Relaxed structures: P21/c Ca3WO6(010) on Fd-3m Si(110)

1 cell of Ca3WO6(010) on 2 of Si(110), with [100] along [001]; the film is strained by −1.5% and −3.6% in the plane and +1.9% along its normal. The learned potential PET-MAD placed the film on the substrate, for up to three pairs of terminations. DFT then relaxed up to 6 Å on each side of the interface, with the rest of the substrate held and the rest of the film rigid, and the same atoms of each slab alone.

The interface (21 Ca, 4 H, 42 O, 48 Si and 7 W atoms), relaxed in r2SCAN+rVV10:
122
Lattice="0 5.431 0 -7.6806 0 0 0 0 57.6" pbc="T T F"
H -7.673 2.223 7.128
H -3.832 2.223 7.128
H -5.749 4.58 7.128
H -1.909 4.58 7.128
Si -5.753 0.02 8.343
Si -1.913 0.02 8.343
Si -7.672 1.355 8.344
Si -3.832 1.355 8.344
Si -7.675 2.723 10.244
Si -3.835 2.723 10.244
Si -5.754 4.077 10.242
Si -1.914 4.077 10.242
Si -5.758 0.004 12.158
Si -1.918 0.004 12.158
Si -7.677 1.359 12.156
Si -3.836 1.359 12.156
Si -3.84 2.716 14.071
Si 0 2.716 14.071
Si -5.76 4.073 14.071
Si -1.92 4.073 14.071
Si -5.76 0 15.991
Si -1.92 0 15.991
Si -3.84 1.358 15.991
Si 0 1.358 15.991
Si -3.84 2.716 17.911
Si 0 2.716 17.911
Si -5.76 4.073 17.911
Si -1.92 4.073 17.911
Si -5.76 0 19.831
Si -1.92 0 19.831
Si -3.84 1.358 19.831
Si 0 1.358 19.831
Si -3.84 2.716 21.752
Si 0 2.716 21.752
Si -5.76 4.073 21.752
Si -1.92 4.073 21.752
Si -5.76 0 23.672
Si -1.92 0 23.672
Si -3.84 1.358 23.672
Si 0 1.358 23.672
Si -7.679 2.703 25.595
Si -3.835 2.747 25.575
Si -5.78 4.085 25.619
Si -1.893 4.072 25.586
Si -3.792 1.298 27.41
Si -5.768 0.063 27.528
Si -1.89 5.378 27.533
Si -0.034 1.422 27.567
Si -3.832 2.575 29.325
Si -5.667 4.04 29.364
Si -0.039 2.838 29.494
Si -2.194 4.265 29.604
O -3.919 1.719 30.756
O -7.47 1.961 30.887
O -5.399 4.631 30.969
W -3.543 5.258 31.711
Ca -7.521 5.298 31.753
Ca -1.899 2.593 31.895
O -1.93 0.443 32.276
Ca -5.543 2.458 32.272
O -3.532 3.723 32.929
O -4.379 0.752 33.332
O -0.435 3.617 33.269
O -7.2 1.038 33.725
O -5.85 3.219 34.49
Ca -1.831 5.142 34.469
Ca -3.796 2.526 34.805
W -7.591 2.561 34.814
O -1.695 1.907 35.042
Ca -5.681 5.369 35.135
O -0.352 4.083 35.881
O -3.214 4.334 36.142
O -7.062 1.643 36.415
O -4.159 1.383 36.726
Ca -1.884 2.621 37.357
O -5.529 4.59 37.41
Ca -7.61 5.248 37.748
W -3.77 5.246 37.746
O -2.013 0.471 38.083
Ca -5.653 2.442 38.138
O -3.383 3.679 38.769
O -0.484 3.426 39.083
O -4.321 0.706 39.374
O -7.224 0.966 39.686
Ca -1.815 5.159 40.318
O -5.852 3.186 40.372
W -7.61 2.534 40.708
Ca -3.768 2.531 40.708
O -1.687 1.877 41.046
Ca -5.727 5.338 41.098
O -0.316 4.101 41.728
O -3.217 4.355 42.042
O -7.062 1.643 42.336
O -4.159 1.383 42.647
Ca -1.884 2.621 43.279
O -5.529 4.59 43.331
Ca -7.61 5.248 43.669
W -3.77 5.246 43.668
O -2.013 0.471 44.004
Ca -5.653 2.442 44.059
O -3.383 3.679 44.69
O -0.484 3.426 45.005
O -4.321 0.706 45.295
O -7.222 0.994 45.563
Ca -1.702 5.183 46.171
O -5.822 3.188 46.343
Ca -3.733 2.464 46.591
W -7.6 2.548 46.667
O -1.663 1.878 47.012
Ca -5.834 5.358 47.019
O -0.259 4.129 47.681
O -3.192 4.375 47.763
O -7.047 1.569 48.182
O -4.072 1.413 48.615
W -3.636 5.124 49.342
Ca -1.757 2.493 49.366
O -5.514 4.96 49.489
Ca -5.699 2.62 49.803
Ca -0.014 5.147 49.907
O -2.149 0.408 50.132
O -3.566 3.609 50.368
O -0.006 3.082 50.517

The strained slab of P21/c Ca3WO6(010) alone (21 Ca, 42 O and 7 W atoms), relaxed in r2SCAN+rVV10:
70
Lattice="0 5.431 0 -7.6806 0 0 0 0 33.6" pbc="T T F"
O -7.453 2.111 7.011
O -3.912 1.618 7.191
O -5.29 4.764 7.376
Ca -7.437 0.046 7.57
Ca -1.766 2.592 7.683
O -1.949 0.185 7.905
W -3.812 0.065 8.156
Ca -5.72 2.696 8.185
O -3.361 3.803 8.95
O -0.403 3.612 9.323
O -4.229 0.805 9.752
O -7.188 1.046 9.816
O -5.793 3.293 10.521
Ca -1.632 5.239 10.473
W -7.545 2.627 10.845
Ca -3.723 2.712 10.93
O -1.637 1.978 11.155
Ca -5.754 5.429 11.33
O -0.242 4.181 11.934
O -3.1 4.463 12.227
O -6.987 1.741 12.506
O -4.084 1.481 12.817
Ca -1.808 2.719 13.448
O -5.454 4.688 13.501
Ca -7.535 5.346 13.839
W -3.695 5.343 13.838
O -1.937 0.569 14.174
Ca -5.578 2.539 14.229
O -3.308 3.777 14.86
O -0.409 3.524 15.174
O -4.246 0.803 15.465
O -7.148 1.064 15.777
Ca -1.74 5.257 16.409
O -5.777 3.284 16.463
W -7.535 2.631 16.799
Ca -3.693 2.629 16.799
O -1.612 1.975 17.137
Ca -5.652 0.005 17.189
O -0.24 4.199 17.819
O -3.142 4.453 18.133
O -6.987 1.741 18.427
O -4.084 1.481 18.738
Ca -1.808 2.719 19.37
O -5.454 4.688 19.422
Ca -7.535 5.346 19.76
W -3.695 5.343 19.759
O -1.937 0.569 20.095
Ca -5.578 2.539 20.15
O -3.308 3.777 20.781
O -0.409 3.524 21.096
O -4.246 0.803 21.386
O -7.147 1.092 21.654
Ca -1.627 5.281 22.262
O -5.746 3.286 22.434
Ca -3.658 2.562 22.682
W -7.524 2.646 22.758
Ca -5.758 0.025 23.11
O -1.588 1.975 23.103
O -0.184 4.227 23.773
O -3.117 4.472 23.854
O -6.972 1.667 24.273
O -3.997 1.511 24.706
W -3.561 5.221 25.433
Ca -1.681 2.591 25.457
O -5.439 5.058 25.58
Ca -5.624 2.718 25.894
Ca -7.62 5.245 25.998
O -2.074 0.506 26.223
O -3.491 3.707 26.459
O -7.611 3.18 26.608

The interface (21 Ca, 4 H, 42 O, 48 Si and 7 W atoms), relaxed in r2SCAN+rVV10:
122
Lattice="0 5.431 0 -7.6806 0 0 0 0 57.6" pbc="T T F"
H -7.673 2.223 6.732
H -3.832 2.223 6.732
H -5.749 4.58 6.732
H -1.909 4.58 6.732
Si -5.753 0.02 7.948
Si -1.913 0.02 7.948
Si -7.672 1.355 7.949
Si -3.832 1.355 7.949
Si -7.675 2.723 9.848
Si -3.835 2.723 9.848
Si -5.754 4.077 9.847
Si -1.914 4.077 9.847
Si -5.758 0.004 11.762
Si -1.918 0.004 11.762
Si -7.677 1.359 11.761
Si -3.836 1.359 11.761
Si -3.84 2.716 13.675
Si 0 2.716 13.675
Si -5.76 4.073 13.675
Si -1.92 4.073 13.675
Si -5.76 0 15.596
Si -1.92 0 15.596
Si -3.84 1.358 15.596
Si 0 1.358 15.596
Si -3.84 2.716 17.516
Si 0 2.716 17.516
Si -5.76 4.073 17.516
Si -1.92 4.073 17.516
Si -5.76 0 19.436
Si -1.92 0 19.436
Si -3.84 1.358 19.436
Si 0 1.358 19.436
Si -3.84 2.716 21.356
Si 0 2.716 21.356
Si -5.76 4.073 21.356
Si -1.92 4.073 21.356
Si -5.76 0 23.276
Si -1.92 0 23.276
Si -3.84 1.358 23.276
Si 0 1.358 23.276
Si -3.815 2.715 25.189
Si -0.026 2.705 25.227
Si -5.766 4.032 25.166
Si -1.918 4.096 25.212
Si -5.744 0.059 26.99
Si -3.827 1.368 27.105
Si -0.03 1.318 27.159
Si -1.927 5.374 27.192
Si -5.773 4.127 28.84
Si -7.66 2.768 29.02
Si -3.855 2.622 29.072
Si -2.011 4.036 29.141
O -6.007 5.037 30.28
O -7.235 2.166 30.602
Ca -3.068 0.536 31.3
O -0.911 0.097 31.611
Ca -5.038 3.321 31.628
W -6.839 0.591 31.777
O -5.049 1.217 32.125
Ca -1.041 3.298 32.115
O -6.499 4.511 32.835
O -3.478 4.293 32.995
O -7.3 1.651 33.306
O -2.558 1.83 33.51
Ca -4.776 0.545 34.254
O -1.188 4 34.323
W -2.944 3.342 34.613
Ca -6.814 3.359 34.724
O -4.707 2.712 34.939
Ca -1.095 0.729 34.958
O -3.315 4.918 35.641
O -6.192 5.159 35.974
O -2.398 2.436 36.245
O -7.176 2.175 36.556
Ca -4.9 3.413 37.187
O -0.865 5.383 37.24
W -6.787 0.607 37.577
Ca -2.946 0.61 37.578
O -5.029 1.264 37.913
Ca -0.989 3.234 37.968
O -6.4 4.471 38.599
O -3.501 4.219 38.913
O -7.338 1.498 39.204
O -2.56 1.758 39.516
Ca -4.832 0.521 40.148
O -1.188 3.979 40.202
Ca -6.785 3.323 40.538
W -2.947 3.326 40.538
Ca -1.063 0.7 40.928
O -4.704 2.669 40.876
O -3.332 4.894 41.558
O -6.234 5.147 41.872
O -2.398 2.436 42.166
O -7.176 2.175 42.477
Ca -4.9 3.413 43.109
O -0.865 5.383 43.161
W -6.787 0.607 43.498
Ca -2.946 0.61 43.499
O -5.029 1.264 43.834
Ca -0.989 3.234 43.889
O -6.4 4.471 44.52
O -3.501 4.219 44.835
O -7.338 1.498 45.125
O -2.499 1.756 45.49
Ca -4.931 0.476 46.093
O -1.216 4.006 46.136
Ca -6.809 3.316 46.4
W -2.95 3.317 46.446
O -4.708 2.626 46.713
Ca -0.889 0.684 46.927
O -3.46 4.857 47.519
O -6.373 5.104 47.756
O -2.435 2.525 48.174
O -7.112 2.129 48.299
Ca -5.129 3.374 48.829
O -0.972 5.417 49.125
Ca -3.019 0.707 49.26
W -6.793 0.628 49.603
Ca -0.684 3.309 49.648
O -5.049 1.308 49.815
O -6.437 4.423 50.344
O -7.623 1.56 50.881

The strained slab of P21/c Ca3WO6(010) alone (21 Ca, 42 O and 7 W atoms), relaxed in r2SCAN+rVV10:
70
Lattice="0 5.431 0 -7.6806 0 0 0 0 34.56" pbc="T T F"
O -5.982 5.086 6.951
O -7.154 2.219 7.493
O -0.868 5.334 8.036
W -6.806 0.58 8.239
Ca -5.217 3.336 8.162
Ca -2.908 0.511 8.533
O -4.948 1.232 8.715
Ca -0.804 3.259 8.987
O -6.475 4.504 9.529
O -3.472 4.124 9.633
O -7.228 1.531 10.079
O -2.466 1.779 10.292
Ca -5.012 0.522 10.895
O -1.197 3.996 11.11
Ca -6.782 3.317 11.419
W -2.96 3.32 11.372
Ca -1.002 0.725 11.718
O -4.694 2.639 11.68
O -3.401 4.897 12.307
O -6.23 5.117 12.725
O -2.417 2.416 12.982
O -7.195 2.156 13.293
Ca -4.919 3.394 13.925
O -0.884 5.364 13.977
W -6.806 0.588 14.314
Ca -2.965 0.59 14.315
O -5.048 1.244 14.65
Ca -1.008 3.215 14.705
O -6.419 4.452 15.336
O -3.52 4.199 15.651
O -7.357 1.479 15.941
O -2.579 1.739 16.253
Ca -4.851 0.501 16.885
O -1.207 3.959 16.939
Ca -6.804 3.304 17.275
W -2.966 3.307 17.276
O -4.723 2.65 17.613
Ca -1.082 0.68 17.666
O -3.351 4.874 18.296
O -6.253 5.128 18.609
O -2.417 2.416 18.904
O -7.195 2.156 19.215
Ca -4.919 3.394 19.846
O -0.884 5.364 19.899
W -6.806 0.588 20.235
Ca -2.965 0.59 20.237
O -5.048 1.244 20.572
Ca -1.008 3.215 20.626
O -6.419 4.452 21.258
O -3.52 4.199 21.572
O -7.357 1.479 21.863
O -2.518 1.736 22.227
Ca -4.95 0.456 22.83
O -1.235 3.987 22.873
Ca -6.828 3.297 23.137
W -2.969 3.298 23.184
O -4.728 2.606 23.45
Ca -0.908 0.664 23.665
O -3.479 4.838 24.257
O -6.392 5.084 24.493
O -2.454 2.506 24.911
O -7.131 2.11 25.036
Ca -5.148 3.355 25.566
O -0.991 5.397 25.863
Ca -3.039 0.688 25.997
W -6.812 0.609 26.34
Ca -0.703 3.29 26.385
O -5.068 1.288 26.552
O -6.456 4.403 27.082
O -7.642 1.541 27.618
